Relaxed structures: F-43m BeTe(100) on I4/mmm BaO2(001)

8 cells of BeTe(100) on 9 of BaO2(001), with [001] along [100]; the film is strained by +0.7% and +0.7% in the plane and −0.6% along its normal. The learned potential PET-MAD placed the film on the substrate, for up to three pairs of terminations. DFT then relaxed up to 6 Å on each side of the interface, with the rest of the substrate held and the rest of the film rigid, and the same atoms of each slab alone.

The interface (54 Ba, 56 Be, 108 O and 56 Te atoms), relaxed in r2SCAN+rVV10:
274
Lattice="11.3711 0 0 0 11.3711 0 0 0 51.84" pbc="T T F"
O 3.787 3.781 6.804
O 7.577 3.781 6.804
O 11.367 3.781 6.804
O 3.787 7.572 6.804
O 7.577 7.572 6.804
O 11.367 7.572 6.804
O 3.787 11.362 6.804
O 7.577 11.362 6.804
O 11.367 11.362 6.804
Ba 1.89 1.882 7.562
Ba 5.68 1.882 7.562
Ba 9.47 1.882 7.562
Ba 1.89 5.672 7.562
Ba 5.68 5.672 7.562
Ba 9.47 5.672 7.562
Ba 1.89 9.462 7.562
Ba 5.68 9.462 7.562
Ba 9.47 9.462 7.562
O 3.784 3.783 8.297
O 7.574 3.783 8.297
O 11.365 3.783 8.297
O 3.784 7.573 8.297
O 7.574 7.573 8.297
O 11.365 7.573 8.297
O 3.784 11.364 8.297
O 7.574 11.364 8.297
O 11.365 11.364 8.297
O 1.892 1.897 10.2
O 5.683 1.897 10.2
O 9.473 1.897 10.2
O 1.892 5.687 10.2
O 5.683 5.687 10.2
O 9.473 5.687 10.2
O 1.892 9.477 10.2
O 5.683 9.477 10.2
O 9.473 9.477 10.2
Ba 3.787 3.784 10.942
Ba 7.577 3.784 10.942
Ba 11.368 3.784 10.942
Ba 3.787 7.574 10.942
Ba 7.577 7.574 10.942
Ba 11.368 7.574 10.942
Ba 3.787 11.365 10.942
Ba 7.577 11.365 10.942
Ba 11.368 11.365 10.942
O 1.895 1.895 11.679
O 5.686 1.895 11.679
O 9.476 1.895 11.679
O 1.895 5.686 11.679
O 5.686 5.686 11.679
O 9.476 5.686 11.679
O 1.895 9.476 11.679
O 5.686 9.476 11.679
O 9.476 9.476 11.679
O 0 0 13.596
O 3.79 0 13.596
O 7.581 0 13.596
O 0 3.79 13.596
O 3.79 3.79 13.596
O 7.581 3.79 13.596
O 0 7.581 13.596
O 3.79 7.581 13.596
O 7.581 7.581 13.596
Ba 1.895 1.895 14.341
Ba 5.686 1.895 14.341
Ba 9.476 1.895 14.341
Ba 1.895 5.686 14.341
Ba 5.686 5.686 14.341
Ba 9.476 5.686 14.341
Ba 1.895 9.476 14.341
Ba 5.686 9.476 14.341
Ba 9.476 9.476 14.341
O 0 0 15.086
O 3.79 0 15.086
O 7.581 0 15.086
O 0 3.79 15.086
O 3.79 3.79 15.086
O 7.581 3.79 15.086
O 0 7.581 15.086
O 3.79 7.581 15.086
O 7.581 7.581 15.086
O 1.895 1.895 17.002
O 5.686 1.895 17.002
O 9.476 1.895 17.002
O 1.895 5.686 17.002
O 5.686 5.686 17.002
O 9.476 5.686 17.002
O 1.895 9.476 17.002
O 5.686 9.476 17.002
O 9.476 9.476 17.002
Ba 0 0 17.747
Ba 3.79 0 17.747
Ba 7.581 0 17.747
Ba 0 3.79 17.747
Ba 3.79 3.79 17.747
Ba 7.581 3.79 17.747
Ba 0 7.581 17.747
Ba 3.79 7.581 17.747
Ba 7.581 7.581 17.747
O 1.895 1.895 18.492
O 5.686 1.895 18.492
O 9.476 1.895 18.492
O 1.895 5.686 18.492
O 5.686 5.686 18.492
O 9.476 5.686 18.492
O 1.895 9.476 18.492
O 5.686 9.476 18.492
O 9.476 9.476 18.492
O 0 0 20.409
O 3.79 0 20.409
O 7.581 0 20.409
O 0 3.79 20.409
O 3.79 3.79 20.409
O 7.581 3.79 20.409
O 0 7.581 20.409
O 3.79 7.581 20.409
O 7.581 7.581 20.409
Ba 1.89 1.883 21.076
Ba 5.698 1.91 21.092
Ba 1.89 5.685 21.137
Ba 9.48 5.69 21.13
Ba 5.675 9.473 21.073
Ba 9.476 9.47 21.136
Ba 9.473 1.893 21.16
Ba 5.685 5.679 21.159
Ba 1.895 9.476 21.291
O 0.021 0.044 21.887
O 3.841 0.052 21.903
O 0.049 3.732 21.886
O 3.785 3.696 21.9
O 7.546 3.756 21.884
O 3.839 7.602 21.884
O 7.517 7.627 21.886
O 11.363 7.573 21.881
O 7.483 11.368 21.899
O 9.457 1.906 23.708
O 1.877 5.583 23.711
O 5.693 5.659 23.713
O 9.512 5.721 23.67
O 9.361 9.454 23.703
O 1.931 9.5 23.921
Ba 7.689 3.896 24.525
Ba 11.292 3.865 24.55
Ba 3.638 7.496 24.477
Ba 0.041 7.618 24.497
Ba 11.286 11.184 24.512
Ba 7.653 7.501 24.553
Ba 7.757 0.038 24.716
O 1.909 2.007 24.669
Ba 3.822 3.971 24.741
O 5.783 9.499 24.669
Ba 3.656 11.25 24.696
O 5.881 2.084 24.913
O 9.546 1.923 25.188
O 1.825 5.668 25.19
O 5.718 5.751 25.192
O 9.539 5.751 25.159
O 9.431 9.399 25.183
O 1.575 1.226 25.894
O 4.987 9.185 25.889
Be 5.75 1.975 26.398
O 4.712 0.99 26.872
O 0.74 8.628 26.891
Be 0.933 1.853 27.158
Be 5.608 8.549 27.158
Be 11.314 7.834 27.742
Te 10.346 0.778 28.014
Te 7.146 3.404 27.967
Te 4.507 6.61 28.009
Te 2.177 9.849 27.959
Te 1.875 3.79 28.066
Te 9.909 6.167 28.148
Te 7.54 9.498 28.067
Te 4.269 0.518 28.711
Be 8.819 2.199 29.38
Be 5.931 5.078 29.377
Be 0.273 5.041 29.515
Be 8.775 7.892 29.522
Be 3.21 8.026 29.471
Be 0.396 10.873 29.483
Be 3.023 2.384 29.691
Be 6.133 10.649 29.689
Te 10.215 3.627 30.899
Te 7.357 6.476 30.903
Te 1.706 6.565 30.854
Te 10.308 9.338 30.853
Te 7.474 0.826 30.954
Te 4.565 3.734 30.954
Te 4.585 9.311 31.039
Te 1.678 0.858 31.051
Be 5.994 2.255 32.328
Be 3.121 5.132 32.321
Be 8.821 5.084 32.306
Be 0.298 7.929 32.315
Be 8.869 10.755 32.322
Be 0.239 2.281 32.378
Be 6.012 7.876 32.376
Be 3.142 10.777 32.383
Te 4.561 0.825 33.74
Te 10.247 0.825 33.74
Te 1.719 3.668 33.74
Te 7.404 3.668 33.74
Te 4.561 6.51 33.74
Te 10.247 6.51 33.74
Te 1.719 9.353 33.74
Te 7.404 9.353 33.74
Be 3.14 2.246 35.143
Be 8.825 2.246 35.143
Be 0.297 5.089 35.143
Be 5.983 5.089 35.143
Be 3.14 7.932 35.143
Be 8.825 7.932 35.143
Be 0.297 10.774 35.143
Be 5.983 10.774 35.143
Te 1.719 0.825 36.546
Te 7.404 0.825 36.546
Te 4.561 3.668 36.546
Te 10.247 3.668 36.546
Te 1.719 6.51 36.546
Te 7.404 6.51 36.546
Te 4.561 9.353 36.546
Te 10.247 9.353 36.546
Be 0.297 2.246 37.949
Be 5.983 2.246 37.949
Be 3.14 5.089 37.949
Be 8.825 5.089 37.949
Be 0.297 7.932 37.949
Be 5.983 7.932 37.949
Be 3.14 10.774 37.949
Be 8.825 10.774 37.949
Te 4.561 0.825 39.352
Te 10.247 0.825 39.352
Te 1.719 3.668 39.352
Te 7.404 3.668 39.352
Te 4.561 6.51 39.352
Te 10.247 6.51 39.352
Te 1.719 9.353 39.352
Te 7.404 9.353 39.352
Be 3.14 2.246 40.756
Be 8.825 2.246 40.756
Be 0.297 5.089 40.756
Be 5.983 5.089 40.756
Be 3.14 7.932 40.756
Be 8.825 7.932 40.756
Be 0.297 10.774 40.756
Be 5.983 10.774 40.756
Te 1.727 0.834 42.148
Te 7.413 0.834 42.148
Te 1.727 6.52 42.148
Te 7.413 6.52 42.148
Te 4.554 3.658 42.152
Te 10.24 3.658 42.152
Te 4.554 9.343 42.152
Te 10.24 9.343 42.152
Be 0.3 2.244 43.596
Be 5.985 2.244 43.596
Be 3.138 5.093 43.592
Be 8.824 5.093 43.592
Be 0.3 7.93 43.596
Be 5.985 7.93 43.596
Be 3.138 10.778 43.592
Be 8.824 10.778 43.592
Be 3.159 2.267 44.832
Be 8.845 2.267 44.832
Be 3.159 7.953 44.832
Be 8.845 7.953 44.832
Te 1.582 3.808 45.05
Te 7.267 3.808 45.05
Te 1.582 9.493 45.05
Te 7.267 9.493 45.05
Te 4.697 0.687 45.051
Te 10.383 0.687 45.051
Te 4.697 6.372 45.051
Te 10.383 6.372 45.051

The strained slab of F-43m BeTe(100) alone (56 Be and 56 Te atoms), relaxed in r2SCAN+rVV10:
112
Lattice="11.3711 0 0 0 11.3711 0 0 0 30.24" pbc="T T F"
Be 0.286 2.238 6.545
Be 5.96 2.237 6.53
Te 4.406 0.659 6.616
Te 10.092 0.669 6.625
Te 1.843 3.813 6.619
Te 7.529 3.803 6.621
Te 4.461 6.419 6.61
Te 10.143 6.434 6.622
Te 1.788 9.425 6.611
Te 7.478 9.412 6.621
Be 6.266 7.612 7.254
Be 11.356 8.232 7.262
Be 3.126 2.235 8.082
Be 8.809 2.236 8.088
Be 0.271 5.107 8.082
Be 5.899 5.051 8.06
Be 3.124 7.922 8.074
Be 8.809 7.922 8.055
Be 5.977 10.737 8.082
Be 0.351 10.791 8.062
Te 1.705 0.831 9.527
Te 7.379 0.819 9.507
Te 4.546 3.639 9.527
Te 10.242 3.651 9.507
Te 1.715 6.494 9.523
Te 7.354 6.515 9.521
Te 4.536 9.348 9.523
Te 10.267 9.326 9.522
Be 0.282 2.241 10.914
Be 5.968 2.229 10.914
Be 8.843 5.042 10.92
Be 3.131 5.069 10.916
Be 0.312 7.896 10.927
Be 5.939 7.944 10.927
Be 3.12 10.773 10.915
Be 8.777 10.801 10.92
Te 4.547 0.813 12.315
Te 10.233 0.813 12.315
Te 1.705 3.656 12.315
Te 7.39 3.656 12.315
Te 4.547 6.498 12.315
Te 10.233 6.498 12.315
Te 1.705 9.341 12.315
Te 7.39 9.341 12.315
Be 3.126 2.234 13.718
Be 8.812 2.234 13.718
Be 0.283 5.077 13.718
Be 5.969 5.077 13.718
Be 3.126 7.92 13.718
Be 8.812 7.92 13.718
Be 0.283 10.762 13.718
Be 5.969 10.762 13.718
Te 1.705 0.813 15.121
Te 7.39 0.813 15.121
Te 4.547 3.656 15.121
Te 10.233 3.656 15.121
Te 1.705 6.498 15.121
Te 7.39 6.498 15.121
Te 4.547 9.341 15.121
Te 10.233 9.341 15.121
Be 0.283 2.234 16.524
Be 5.969 2.234 16.524
Be 3.126 5.077 16.524
Be 8.812 5.077 16.524
Be 0.283 7.92 16.524
Be 5.969 7.92 16.524
Be 3.126 10.762 16.524
Be 8.812 10.762 16.524
Te 4.547 0.813 17.928
Te 10.233 0.813 17.928
Te 1.705 3.656 17.928
Te 7.39 3.656 17.928
Te 4.547 6.498 17.928
Te 10.233 6.498 17.928
Te 1.705 9.341 17.928
Te 7.39 9.341 17.928
Be 3.126 2.234 19.331
Be 8.812 2.234 19.331
Be 0.283 5.077 19.331
Be 5.969 5.077 19.331
Be 3.126 7.92 19.331
Be 8.812 7.92 19.331
Be 0.283 10.762 19.331
Be 5.969 10.762 19.331
Te 1.713 0.822 20.723
Te 7.399 0.822 20.723
Te 4.54 3.646 20.727
Te 10.226 3.646 20.727
Te 1.713 6.508 20.723
Te 7.399 6.508 20.723
Te 4.54 9.331 20.727
Te 10.226 9.331 20.727
Be 0.286 2.232 22.171
Be 5.971 2.232 22.171
Be 3.124 5.081 22.167
Be 8.81 5.081 22.167
Be 0.286 7.918 22.171
Be 5.971 7.918 22.171
Be 3.124 10.767 22.167
Be 8.81 10.767 22.167
Be 3.145 2.256 23.407
Be 8.831 2.256 23.407
Be 3.145 7.941 23.407
Be 8.831 7.941 23.407
Te 4.683 0.675 23.627
Te 10.369 0.675 23.627
Te 1.568 3.796 23.625
Te 7.253 3.796 23.625
Te 4.683 6.361 23.627
Te 10.369 6.361 23.627
Te 1.568 9.481 23.625
Te 7.253 9.481 23.625

The interface (54 Ba, 56 Be, 108 O and 56 Te atoms), relaxed in r2SCAN+rVV10:
274
Lattice="11.3711 0 0 0 11.3711 0 0 0 56" pbc="T T F"
O 3.787 3.781 7.339
O 7.577 3.781 7.339
O 11.367 3.781 7.339
O 3.787 7.572 7.339
O 7.577 7.572 7.339
O 11.367 7.572 7.339
O 3.787 11.362 7.339
O 7.577 11.362 7.339
O 11.367 11.362 7.339
Ba 1.89 1.882 8.098
Ba 5.68 1.882 8.098
Ba 9.47 1.882 8.098
Ba 1.89 5.672 8.098
Ba 5.68 5.672 8.098
Ba 9.47 5.672 8.098
Ba 1.89 9.462 8.098
Ba 5.68 9.462 8.098
Ba 9.47 9.462 8.098
O 3.784 3.783 8.833
O 7.574 3.783 8.833
O 11.365 3.783 8.833
O 3.784 7.573 8.833
O 7.574 7.573 8.833
O 11.365 7.573 8.833
O 3.784 11.364 8.833
O 7.574 11.364 8.833
O 11.365 11.364 8.833
O 1.892 1.897 10.736
O 5.683 1.897 10.736
O 9.473 1.897 10.736
O 1.892 5.687 10.736
O 5.683 5.687 10.736
O 9.473 5.687 10.736
O 1.892 9.477 10.736
O 5.683 9.477 10.736
O 9.473 9.477 10.736
Ba 3.787 3.784 11.477
Ba 7.577 3.784 11.477
Ba 11.368 3.784 11.477
Ba 3.787 7.574 11.477
Ba 7.577 7.574 11.477
Ba 11.368 7.574 11.477
Ba 3.787 11.365 11.477
Ba 7.577 11.365 11.477
Ba 11.368 11.365 11.477
O 1.895 1.895 12.215
O 5.686 1.895 12.215
O 9.476 1.895 12.215
O 1.895 5.686 12.215
O 5.686 5.686 12.215
O 9.476 5.686 12.215
O 1.895 9.476 12.215
O 5.686 9.476 12.215
O 9.476 9.476 12.215
O 0 0 14.131
O 3.79 0 14.131
O 7.581 0 14.131
O 0 3.79 14.131
O 3.79 3.79 14.131
O 7.581 3.79 14.131
O 0 7.581 14.131
O 3.79 7.581 14.131
O 7.581 7.581 14.131
Ba 1.895 1.895 14.876
Ba 5.686 1.895 14.876
Ba 9.476 1.895 14.876
Ba 1.895 5.686 14.876
Ba 5.686 5.686 14.876
Ba 9.476 5.686 14.876
Ba 1.895 9.476 14.876
Ba 5.686 9.476 14.876
Ba 9.476 9.476 14.876
O 0 0 15.621
O 3.79 0 15.621
O 7.581 0 15.621
O 0 3.79 15.621
O 3.79 3.79 15.621
O 7.581 3.79 15.621
O 0 7.581 15.621
O 3.79 7.581 15.621
O 7.581 7.581 15.621
O 1.895 1.895 17.538
O 5.686 1.895 17.538
O 9.476 1.895 17.538
O 1.895 5.686 17.538
O 5.686 5.686 17.538
O 9.476 5.686 17.538
O 1.895 9.476 17.538
O 5.686 9.476 17.538
O 9.476 9.476 17.538
Ba 0 0 18.282
Ba 3.79 0 18.282
Ba 7.581 0 18.282
Ba 0 3.79 18.282
Ba 3.79 3.79 18.282
Ba 7.581 3.79 18.282
Ba 0 7.581 18.282
Ba 3.79 7.581 18.282
Ba 7.581 7.581 18.282
O 1.895 1.895 19.027
O 5.686 1.895 19.027
O 9.476 1.895 19.027
O 1.895 5.686 19.027
O 5.686 5.686 19.027
O 9.476 5.686 19.027
O 1.895 9.476 19.027
O 5.686 9.476 19.027
O 9.476 9.476 19.027
O 0 0 20.944
O 3.79 0 20.944
O 7.581 0 20.944
O 0 3.79 20.944
O 3.79 3.79 20.944
O 7.581 3.79 20.944
O 0 7.581 20.944
O 3.79 7.581 20.944
O 7.581 7.581 20.944
Ba 1.897 1.897 21.691
Ba 5.685 1.894 21.693
Ba 9.476 1.895 21.68
Ba 1.895 5.684 21.691
Ba 5.686 5.685 21.688
Ba 9.477 5.687 21.69
Ba 1.894 9.477 21.688
Ba 5.689 9.479 21.69
Ba 9.475 9.476 21.694
O 7.58 -0.001 22.423
O 0.002 3.792 22.422
O 3.793 3.791 22.425
O 7.577 3.795 22.422
O 0.001 7.583 22.424
O 3.792 7.583 22.421
O 7.58 7.579 22.424
O 0.005 11.368 22.423
O 3.789 11.37 22.424
O 9.473 1.895 24.296
O 1.888 5.68 24.345
O 9.483 5.68 24.344
O 5.7 9.491 24.347
O 1.89 1.903 24.35
O 5.695 1.893 24.351
O 5.691 5.683 24.353
O 1.889 9.484 24.352
O 9.473 9.485 24.353
Ba 3.795 7.59 25.042
Ba 7.582 0.001 25.08
Ba 0.006 3.795 25.066
Ba 3.793 3.8 25.093
Ba 7.577 3.797 25.057
Ba 0.008 7.586 25.088
Ba 7.574 7.583 25.087
Ba 0.006 11.369 25.064
Ba 3.79 11.365 25.084
O 1.899 1.897 25.838
O 5.685 1.898 25.84
O 9.485 1.913 25.782
O 1.902 5.693 25.835
O 5.684 5.69 25.843
O 9.476 5.686 25.832
O 1.896 9.476 25.842
O 5.687 9.478 25.837
O 9.478 9.475 25.842
Te 3.775 1.696 28.618
Te 9.447 7.358 28.617
Te 9.415 1.631 28.653
Te 3.692 7.269 28.668
Be 4.794 0.637 30.366
Be 10.462 0.617 30.407
Be 2.705 2.689 30.37
Be 8.399 2.681 30.403
Be 4.804 6.271 30.384
Be 10.461 6.303 30.367
Be 2.686 8.387 30.378
Be 8.411 8.39 30.37
Te 0.907 1.656 31.632
Te 6.588 1.655 31.643
Te 3.747 4.486 31.639
Te 9.434 4.5 31.63
Te 0.893 7.341 31.633
Te 6.599 7.342 31.618
Te 3.748 10.191 31.611
Te 9.433 10.181 31.646
Be 5.188 8.783 33.042
Be 2.31 0.213 33.052
Be 7.991 0.214 33.063
Be 5.186 3.093 33.066
Be 10.876 3.099 33.056
Be 2.306 5.901 33.053
Be 7.993 5.902 33.054
Be 10.872 8.778 33.065
Te 3.746 1.652 34.444
Te 9.434 1.657 34.442
Te 3.749 7.343 34.434
Te 9.431 7.339 34.444
Te 0.906 4.499 34.463
Te 6.591 4.5 34.464
Te 0.907 10.184 34.463
Te 6.587 10.181 34.462
Be 5.169 0.234 35.851
Be 10.855 0.234 35.851
Be 2.326 3.077 35.851
Be 8.012 3.077 35.851
Be 5.169 5.92 35.851
Be 10.855 5.92 35.851
Be 2.326 8.762 35.851
Be 8.012 8.762 35.851
Te 0.905 1.655 37.254
Te 6.59 1.655 37.254
Te 3.748 4.498 37.254
Te 9.433 4.498 37.254
Te 0.905 7.341 37.254
Te 6.59 7.341 37.254
Te 3.748 10.184 37.254
Te 9.433 10.184 37.254
Be 2.326 0.234 38.657
Be 8.012 0.234 38.657
Be 5.169 3.077 38.657
Be 10.855 3.077 38.657
Be 2.326 5.92 38.657
Be 8.012 5.92 38.657
Be 5.169 8.762 38.657
Be 10.855 8.762 38.657
Te 3.748 1.655 40.06
Te 9.433 1.655 40.06
Te 0.905 4.498 40.06
Te 6.59 4.498 40.06
Te 3.748 7.341 40.06
Te 9.433 7.341 40.06
Te 0.905 10.184 40.06
Te 6.59 10.184 40.06
Be 5.169 0.234 41.463
Be 10.855 0.234 41.463
Be 2.326 3.077 41.463
Be 8.012 3.077 41.463
Be 5.169 5.92 41.463
Be 10.855 5.92 41.463
Be 2.326 8.762 41.463
Be 8.012 8.762 41.463
Te 0.905 1.655 42.866
Te 6.59 1.655 42.866
Te 3.748 4.498 42.866
Te 9.433 4.498 42.866
Te 0.905 7.341 42.866
Te 6.59 7.341 42.866
Te 3.748 10.184 42.866
Te 9.433 10.184 42.866
Be 2.345 0.213 44.263
Be 8.031 0.213 44.263
Be 5.145 3.098 44.263
Be 10.831 3.098 44.263
Be 2.345 5.899 44.263
Be 8.031 5.899 44.263
Be 5.145 8.783 44.263
Be 10.831 8.783 44.263
Te 3.746 1.656 45.681
Te 9.431 1.656 45.681
Te 0.901 4.498 45.679
Te 6.587 4.498 45.679
Te 3.746 7.341 45.681
Te 9.431 7.341 45.681
Te 0.901 10.184 45.679
Te 6.587 10.184 45.679
Be 5.559 0.627 46.917
Be 11.245 0.627 46.917
Be 1.929 2.685 46.915
Be 7.615 2.685 46.915
Be 5.559 6.312 46.917
Be 11.245 6.312 46.917
Be 1.929 8.37 46.915
Be 7.615 8.37 46.915
Te 0.892 1.664 48.669
Te 6.578 1.664 48.669
Te 0.892 7.35 48.669
Te 6.578 7.35 48.669

The strained slab of F-43m BeTe(100) alone (56 Be and 56 Te atoms), relaxed in r2SCAN+rVV10:
112
Lattice="11.3711 0 0 0 11.3711 0 0 0 33.6" pbc="T T F"
Te 3.749 1.656 6.78
Te 9.434 1.657 6.781
Te 3.748 7.342 6.78
Te 9.434 7.342 6.78
Be 4.789 0.618 8.518
Be 10.473 0.619 8.518
Be 2.711 2.697 8.517
Be 8.395 2.697 8.517
Be 4.788 6.304 8.518
Be 10.474 6.303 8.517
Be 2.709 8.382 8.517
Be 8.395 8.382 8.517
Te 0.907 1.657 9.773
Te 6.592 1.658 9.773
Te 3.749 4.5 9.773
Te 9.435 4.5 9.773
Te 0.906 7.343 9.773
Te 6.591 7.343 9.773
Te 3.749 10.185 9.773
Te 9.434 10.185 9.773
Be 2.309 0.217 11.197
Be 7.995 0.217 11.196
Be 5.188 3.097 11.197
Be 10.874 3.096 11.196
Be 2.308 5.902 11.197
Be 7.995 5.903 11.196
Be 5.188 8.782 11.197
Be 10.874 8.782 11.197
Te 3.748 1.657 12.58
Te 9.433 1.657 12.58
Te 0.905 4.499 12.601
Te 6.591 4.5 12.601
Te 3.748 7.343 12.58
Te 9.433 7.343 12.58
Te 0.905 10.185 12.601
Te 6.591 10.186 12.601
Be 5.168 0.235 13.987
Be 10.854 0.235 13.987
Be 2.326 3.077 13.987
Be 8.011 3.077 13.987
Be 5.168 5.92 13.987
Be 10.854 5.92 13.987
Be 2.326 8.763 13.987
Be 8.011 8.763 13.987
Te 0.904 1.656 15.39
Te 6.59 1.656 15.39
Te 3.747 4.499 15.39
Te 9.432 4.499 15.39
Te 0.904 7.341 15.39
Te 6.59 7.341 15.39
Te 3.747 10.184 15.39
Te 9.432 10.184 15.39
Be 2.326 0.235 16.794
Be 8.011 0.235 16.794
Be 5.168 3.077 16.794
Be 10.854 3.077 16.794
Be 2.326 5.92 16.794
Be 8.011 5.92 16.794
Be 5.168 8.763 16.794
Be 10.854 8.763 16.794
Te 3.747 1.656 18.197
Te 9.432 1.656 18.197
Te 0.904 4.499 18.197
Te 6.59 4.499 18.197
Te 3.747 7.341 18.197
Te 9.432 7.341 18.197
Te 0.904 10.184 18.197
Te 6.59 10.184 18.197
Be 5.168 0.235 19.6
Be 10.854 0.235 19.6
Be 2.326 3.077 19.6
Be 8.011 3.077 19.6
Be 5.168 5.92 19.6
Be 10.854 5.92 19.6
Be 2.326 8.763 19.6
Be 8.011 8.763 19.6
Te 0.904 1.656 21.003
Te 6.59 1.656 21.003
Te 3.747 4.499 21.003
Te 9.432 4.499 21.003
Te 0.904 7.341 21.003
Te 6.59 7.341 21.003
Te 3.747 10.184 21.003
Te 9.432 10.184 21.003
Be 2.345 0.214 22.4
Be 8.03 0.214 22.4
Be 5.144 3.098 22.399
Be 10.83 3.098 22.399
Be 2.345 5.899 22.4
Be 8.03 5.899 22.4
Be 5.144 8.784 22.399
Be 10.83 8.784 22.399
Te 3.745 1.656 23.817
Te 9.43 1.656 23.817
Te 0.9 4.499 23.815
Te 6.586 4.499 23.815
Te 3.745 7.342 23.817
Te 9.43 7.342 23.817
Te 0.9 10.184 23.815
Te 6.586 10.184 23.815
Be 5.559 0.627 25.053
Be 11.244 0.627 25.053
Be 1.928 2.686 25.052
Be 7.614 2.686 25.052
Be 5.559 6.313 25.053
Be 11.244 6.313 25.053
Be 1.928 8.371 25.052
Be 7.614 8.371 25.052
Te 0.891 1.665 26.805
Te 6.577 1.665 26.805
Te 0.891 7.351 26.805
Te 6.577 7.351 26.805
